Relaxed structures: P-62m CaAgP(10-10) on F-43m CdS(111)A

2 cells of CaAgP(10-10) on 4 of CdS(111)A, with [1-21-3] along [10-1]; the film is strained by +2.5% and −0.7% in the plane and −0.5% along its normal. The learned potential PET-MAD placed the film on the substrate, for up to three pairs of terminations. DFT then relaxed up to 6 Å on each side of the interface, with the rest of the substrate held and the rest of the film rigid, and the same atoms of each slab alone.

The interface (24 Ag, 24 Ca, 28 Cd, 24 P and 28 S atoms), relaxed in r2SCAN+rVV10:
128
Lattice="8.2902 0 0 -4.1451 7.1795 0 0 0 60.48" pbc="T T F"
S 4.142 2.344 7.219
S -2.031 6.013 7.222
S 2.023 6.007 7.22
Cd 4.143 0.003 8.173
Cd 2.458 3.814 8.215
Cd 5.827 3.816 8.209
Cd 4.139 6.735 8.211
S -0.002 0.014 10.702
S 4.142 0 10.738
S -2.066 3.585 10.702
S 2.059 3.585 10.705
Cd 2.086 1.189 11.544
Cd 6.199 1.188 11.543
Cd -0.005 4.804 11.544
Cd 4.142 4.788 11.562
S 2.072 1.197 14.085
S 6.218 1.197 14.085
S 0 4.786 14.085
S 4.145 4.786 14.085
Cd 0 2.393 14.932
Cd 4.145 2.393 14.932
Cd -2.073 5.983 14.932
Cd 2.072 5.983 14.932
S 0 2.393 17.47
S 4.145 2.393 17.47
S -2.073 5.983 17.47
S 2.072 5.983 17.47
Cd 0 0 18.316
Cd 4.145 0 18.316
Cd -2.073 3.59 18.316
Cd 2.072 3.59 18.316
S 0 0 20.854
S 4.145 0 20.854
S -2.073 3.59 20.854
S 2.072 3.59 20.854
Cd 2.072 1.197 21.7
Cd 6.218 1.197 21.7
Cd 0 4.786 21.7
Cd 4.145 4.786 21.7
S 2.072 1.197 24.239
S 6.218 1.197 24.239
S 0 4.786 24.239
S 4.145 4.786 24.239
Cd 4.163 2.38 24.993
Cd 2.072 6.002 25
Cd -0.024 2.377 25.097
Cd -2.07 5.981 25.215
S 4.321 2.441 27.492
S 2.18 6.119 27.503
S -0.077 2.356 27.626
Cd 2.098 3.606 27.798
S -1.999 6.033 27.839
Cd 4.299 0.108 28.486
Cd 0.031 0.033 28.788
Cd -2.03 3.611 28.795
S 2.274 3.702 30.249
Ag 3.877 1.82 30.795
Ag 1.452 6.032 30.78
P 5.929 3.356 31.337
P 3.811 7.036 31.335
Ca -1.699 6.191 31.483
Ca 0.398 2.623 31.657
Ca 3.528 4.426 32.582
Ca 5.703 0.891 32.853
P 2.782 1.524 33.26
P 0.641 5.232 33.256
Ag 0.53 0.235 33.78
Ag -1.606 3.929 33.779
Ag 4.283 2.494 35.246
Ca 1.184 3.077 35.21
P 4.789 5.156 35.24
Ag 2.231 6.044 35.247
P 6.936 1.607 35.302
Ca -0.914 6.651 35.254
Ag 0.413 0.24 36.764
Ag -1.659 3.83 36.764
P 2.744 1.583 37.262
P 0.672 5.173 37.262
Ca 5.603 0.844 37.738
Ca 3.53 4.433 37.738
Ca 0.421 2.639 38.797
Ca -1.652 6.228 38.797
P 5.855 3.376 39.275
P 3.782 6.966 39.275
Ag 3.524 2.035 39.769
Ag 1.451 5.624 39.769
Ag 1.182 0.682 41.285
Ca 6.348 1.266 41.287
P 1.716 3.385 41.285
Ag -0.891 4.271 41.285
Ca 4.275 4.855 41.287
P -0.357 6.975 41.285
Ag 3.522 2.035 42.802
Ag 1.45 5.625 42.802
P 5.853 3.378 43.299
P 3.781 6.968 43.299
Ca 0.422 2.638 43.775
Ca -1.651 6.228 43.775
Ca 5.602 0.844 44.834
Ca 3.53 4.433 44.834
P 2.746 1.581 45.312
P 0.673 5.171 45.312
Ag 0.415 0.24 45.806
Ag -1.657 3.83 45.806
P 6.897 1.59 47.322
Ag 4.291 2.477 47.322
Ca 1.166 3.06 47.324
P 4.825 5.18 47.322
Ag 2.218 6.066 47.322
Ca -0.906 6.65 47.324
Ag 0.413 0.24 48.839
Ag -1.659 3.83 48.839
P 2.752 1.583 49.3
P 0.68 5.173 49.3
Ca 5.583 0.828 49.807
Ca 3.51 4.418 49.807
Ca 0.46 2.655 50.834
Ca -1.612 6.245 50.834
P 5.848 3.373 51.447
P 3.775 6.963 51.447
Ag 3.539 2.041 51.824
Ag 1.467 5.631 51.824
Ag 1.383 0.798 53.148
Ag -0.689 4.388 53.148
Ca 6.252 1.214 53.291
P 1.741 3.398 53.293
Ca 4.179 4.804 53.291
P -0.332 6.988 53.293

The strained slab of P-62m CaAgP(10-10) alone (24 Ag, 24 Ca and 24 P atoms), relaxed in r2SCAN+rVV10:
72
Lattice="8.2902 0 0 -4.1451 7.1795 0 0 0 35.84" pbc="T T F"
Ag 3.862 2.223 6.775
Ag 1.79 5.813 6.775
P 5.984 3.448 7.056
P 3.912 7.038 7.056
Ca 0.375 2.606 7.273
Ca -1.697 6.196 7.273
Ca 5.783 0.94 8.575
Ca 3.711 4.53 8.575
P 2.751 1.581 8.928
P 0.679 5.171 8.928
Ag 0.493 0.284 9.511
Ag -1.58 3.873 9.511
Ag 4.319 2.487 11.02
Ca 1.195 3.081 10.964
Ag 2.246 6.077 11.02
Ca -0.877 6.671 10.964
P 6.959 1.616 11.059
P 4.886 5.205 11.06
Ag 0.452 0.256 12.509
Ag -1.62 3.846 12.509
P 2.783 1.599 13.007
P 0.711 5.189 13.007
Ca 5.642 0.86 13.483
Ca 3.569 4.449 13.483
Ca 0.46 2.655 14.542
Ca -1.613 6.244 14.542
P 5.894 3.392 15.02
P 3.821 6.982 15.02
Ag 3.563 2.051 15.514
Ag 1.49 5.64 15.514
Ag 1.221 0.698 17.03
Ca 6.386 1.282 17.032
P 1.755 3.401 17.03
Ag -0.852 4.287 17.03
Ca 4.314 4.871 17.032
P -0.318 6.991 17.03
Ag 3.561 2.051 18.547
Ag 1.489 5.641 18.547
P 5.892 3.394 19.044
P 3.819 6.984 19.044
Ca 0.461 2.654 19.52
Ca -1.612 6.244 19.52
Ca 5.641 0.86 20.58
Ca 3.569 4.449 20.58
P 2.785 1.597 21.057
P 0.712 5.187 21.057
Ag 0.454 0.256 21.551
Ag -1.618 3.846 21.551
P 6.936 1.606 23.067
Ag 4.33 2.493 23.067
Ca 1.205 3.076 23.069
P 4.864 5.196 23.067
Ag 2.257 6.082 23.067
Ca -0.867 6.666 23.069
Ag 0.452 0.256 24.584
Ag -1.62 3.846 24.584
P 2.791 1.599 25.046
P 0.719 5.189 25.046
Ca 5.622 0.844 25.553
Ca 3.549 4.434 25.553
Ca 0.499 2.671 26.579
Ca -1.573 6.261 26.579
P 5.887 3.389 27.192
P 3.814 6.979 27.192
Ag 3.578 2.057 27.569
Ag 1.506 5.647 27.569
Ag 1.422 0.815 28.893
Ag -0.651 4.404 28.893
Ca 6.291 1.23 29.036
P 1.779 3.414 29.038
Ca 4.218 4.82 29.036
P -0.293 7.004 29.038

The strained slab of P-62m CaAgP(10-10) alone (24 Ag, 24 Ca and 24 P atoms), relaxed in r2SCAN+rVV10:
72
Lattice="8.2902 0 0 -4.1451 7.1795 0 0 0 36" pbc="T T F"
Ca 1.524 1.77 6.527
Ca 3.597 5.359 6.527
P 7.265 0.848 6.986
P 1.047 4.438 6.985
Ag 5.086 2.104 7.609
Ag -1.13 5.697 7.609
P 3.037 0.897 8.847
P 5.11 4.487 8.847
Ca -0.599 2.996 8.929
Ca 1.474 6.585 8.931
Ag 0.446 0.001 8.986
Ag 2.519 3.59 8.985
Ag 4.834 2.254 10.494
Ag -1.384 5.841 10.494
P 7.187 0.895 10.99
P 0.969 4.485 10.989
Ca 1.756 1.636 11.422
Ca 3.829 5.226 11.422
Ca -1.345 3.43 12.489
Ca 0.728 7.019 12.489
P 4.084 2.682 12.967
P -2.134 6.272 12.967
Ag 7.974 0.44 13.461
Ag 1.756 4.03 13.461
Ca 2.502 1.2 14.979
Ag 5.631 1.792 14.977
P -0.05 2.681 14.977
Ca 4.575 4.79 14.979
Ag -0.586 5.382 14.977
P 2.022 6.271 14.977
Ag 7.973 0.442 16.494
Ag 1.756 4.031 16.494
P 4.085 2.685 16.991
P -2.133 6.274 16.991
Ca -1.344 3.429 17.467
Ca 0.728 7.019 17.467
Ca 1.764 1.635 18.526
Ca 3.837 5.224 18.526
P 7.192 0.887 19.004
P 0.975 4.477 19.004
Ag 4.865 2.235 19.498
Ag -1.352 5.825 19.498
P 3.058 0.886 21.014
Ca -0.607 2.995 21.016
Ag 2.522 3.587 21.014
P 5.131 4.476 21.014
Ca 1.466 6.585 21.016
Ag -3.695 7.177 21.014
Ag 4.864 2.236 22.531
Ag -1.353 5.826 22.531
P 7.193 0.89 23.028
P 0.976 4.479 23.028
Ca 1.764 1.634 23.504
Ca 3.837 5.224 23.504
Ca -1.345 3.43 24.564
Ca 0.728 7.019 24.564
P 4.088 2.683 25.002
P -2.129 6.272 25.002
Ag 7.964 0.449 25.499
Ag 1.747 4.039 25.499
Ag 5.649 1.787 27.003
Ag -0.569 5.377 27.003
Ca 2.526 1.192 27.062
P -0.056 2.686 27.131
Ca 4.598 4.782 27.062
P 2.017 6.276 27.131
Ag -0.078 0.302 28.391
Ag 1.995 3.892 28.391
P 4.157 2.643 29.007
P -2.061 6.232 29.007
Ca -1.576 3.56 29.465
Ca 0.497 7.15 29.465

The interface (24 Ag, 24 Ca, 28 Cd, 24 P and 28 S atoms), relaxed in r2SCAN+rVV10:
128
Lattice="8.2902 0 0 -4.1451 7.1795 0 0 0 60.48" pbc="T T F"
Cd 2.061 1.176 7.195
S 2.071 5.981 8.011
S 0.082 2.338 8.181
S 4.052 2.338 8.161
S -2.072 6.07 8.19
Cd 6.21 3.574 8.812
Cd 2.069 3.78 9.117
Cd 0.167 7.077 9.123
Cd 3.975 7.074 9.129
S 6.218 3.588 11.424
S 2.072 3.595 11.626
S 0.005 7.177 11.63
S 4.141 7.179 11.633
Cd 2.072 1.197 12.409
Cd 6.218 1.197 12.409
Cd 0 4.786 12.409
Cd 4.145 4.786 12.409
S 2.072 1.197 14.947
S 6.218 1.197 14.947
S 0 4.786 14.947
S 4.145 4.786 14.947
Cd 0 2.393 15.793
Cd 4.145 2.393 15.793
Cd -2.073 5.983 15.793
Cd 2.072 5.983 15.793
S 0 2.393 18.331
S 4.145 2.393 18.331
S -2.073 5.983 18.331
S 2.072 5.983 18.331
Cd 0 0 19.177
Cd 4.145 0 19.177
Cd -2.073 3.59 19.177
Cd 2.072 3.59 19.177
S 0 0 21.716
S 4.145 0 21.716
S -2.073 3.59 21.716
S 2.072 3.59 21.716
Cd 2.072 1.197 22.562
Cd 6.218 1.197 22.562
Cd 0 4.786 22.562
Cd 4.145 4.786 22.562
S 2.095 1.204 25.09
S 6.188 1.158 25.081
S -0.009 4.777 25.128
S 4.101 4.771 25.081
Cd -0.021 2.334 25.87
Cd 4.159 2.393 25.936
Cd -2.13 5.984 25.872
Cd 2.069 5.973 26.031
S 0.125 2.212 28.417
S -2.173 6.177 28.419
S 4.336 2.493 28.492
S 2.356 6.137 28.523
Cd -1.741 3.777 28.571
Cd 2.098 3.695 29.073
Cd 0.109 7.128 29.072
Ag -0.478 2.067 30.901
Ag -2.583 5.71 30.902
Ca 4.465 2.565 31.512
Ca 2.419 6.171 31.45
P 1.72 3.369 31.56
P -0.356 6.963 31.56
Ca 1.555 0.884 32.907
Ca -0.524 4.469 32.887
P 6.906 1.585 33.184
P 4.836 5.17 33.186
Ag 4.696 0.292 33.855
Ag 2.609 3.908 33.855
Ag 0.182 2.488 35.313
Ca 5.346 3.077 35.255
Ag -1.887 6.072 35.314
Ca 3.276 6.669 35.254
P 2.818 1.612 35.352
P 0.742 5.2 35.352
Ag 4.612 0.258 36.804
Ag 2.54 3.847 36.804
P 6.943 1.601 37.302
P 4.871 5.191 37.302
Ca 1.512 0.861 37.778
Ca -0.561 4.451 37.778
Ca 4.62 2.656 38.837
Ca 2.547 6.246 38.837
P 1.764 3.394 39.315
P -0.309 6.984 39.315
Ag -0.567 2.052 39.809
Ag -2.64 5.642 39.809
Ag 5.381 0.699 41.325
Ca 2.256 1.283 41.327
P 5.915 3.403 41.325
Ag 3.308 4.289 41.325
Ca 0.184 4.873 41.327
P 3.842 6.993 41.325
Ag -0.569 2.053 42.842
Ag -2.642 5.642 42.842
P 1.762 3.396 43.339
P -0.311 6.986 43.339
Ca 4.62 2.656 43.815
Ca 2.548 6.246 43.815
Ca 1.511 0.862 44.874
Ca -0.562 4.451 44.874
P 6.945 1.599 45.352
P 4.872 5.189 45.352
Ag 4.614 0.258 45.846
Ag 2.542 3.847 45.846
P 2.806 1.608 47.362
Ag 0.199 2.494 47.362
Ca 5.365 3.078 47.364
P 0.733 5.198 47.362
Ag -1.873 6.084 47.362
Ca 3.293 6.668 47.364
Ag 4.612 0.258 48.879
Ag 2.54 3.847 48.879
P 6.951 1.601 49.34
P 4.879 5.191 49.34
Ca 1.492 0.846 49.847
Ca -0.581 4.436 49.847
Ca 4.659 2.673 50.874
Ca 2.587 6.263 50.874
P 1.757 3.391 51.487
P -0.316 6.981 51.487
Ag -0.552 2.059 51.864
Ag -2.625 5.649 51.864
Ag 5.582 0.816 53.188
Ag 3.51 4.406 53.188
Ca 2.161 1.232 53.331
P 5.939 3.416 53.333
Ca 0.088 4.822 53.331
P 3.867 7.006 53.333
